Relaxed crystal structures

Li2MoO4 (Fd-3m), relaxed in r2SCAN:
{"group": "Fd-3m", "origin": 2, "cell": {"a": 8.412}, "sites": [["Mo", "8a", 0.125, 0.125, 0.125], ["Li", "16d", 0.5, 0.5, 0.5], ["O", "32e", 0.2467, 0.2467, 0.2467]]}

Si3N4 (Fd-3m), relaxed in r2SCAN:
{"group": "Fd-3m", "origin": 2, "cell": {"a": 7.73}, "sites": [["Si", "8a", 0.125, 0.125, 0.125], ["Si", "16d", 0.5, 0.5, 0.5], ["N", "32e", 0.2574, 0.2574, 0.2574]]}

BeP2N4 (Fd-3m), relaxed in r2SCAN:
{"group": "Fd-3m", "origin": 2, "cell": {"a": 7.51}, "sites": [["Be", "8a", 0.125, 0.125, 0.125], ["P", "16d", 0.5, 0.5, 0.5], ["N", "32e", 0.2597, 0.2597, 0.2597]]}

CaLa2O4 (Fd-3m), relaxed in r2SCAN:
{"group": "Fd-3m", "origin": 2, "cell": {"a": 10.143}, "sites": [["Ca", "8a", 0.125, 0.125, 0.125], ["La", "16d", 0.5, 0.5, 0.5], ["O", "32e", 0.2598, 0.2598, 0.2598]]}

MgSc2O4 (Imma), relaxed in r2SCAN:
{"group": "Imma", "cell": {"a": 6.202, "b": 6.131, "c": 8.669}, "sites": [["Sc", "4e", 0, 0.25, 0.1217], ["Mg", "4b", 0, 0, 0.5], ["Sc", "4d", 0.25, 0.25, 0.75], ["O", "8h", 0, 0.983, 0.2567], ["O", "8i", 0.2655, 0.25, 0.9919]]}

MgSc2O4 (R3m), relaxed in r2SCAN:
{"group": "R3m", "cell": {"a": 6.206, "c": 14.916}, "sites": [["Mg", "3a", 0, 0, 0], ["Mg", "3a", 0, 0, 0.3761], ["Sc", "3a", 0, 0, 0.6209], ["Sc", "9b", 0.5024, 0.4976, 0.4979], ["O", "3a", 0, 0, 0.241], ["O", "3a", 0, 0, 0.7562], ["O", "9b", 0.1559, 0.8441, 0.0867], ["O", "9b", 0.8444, 0.1556, 0.9131]]}
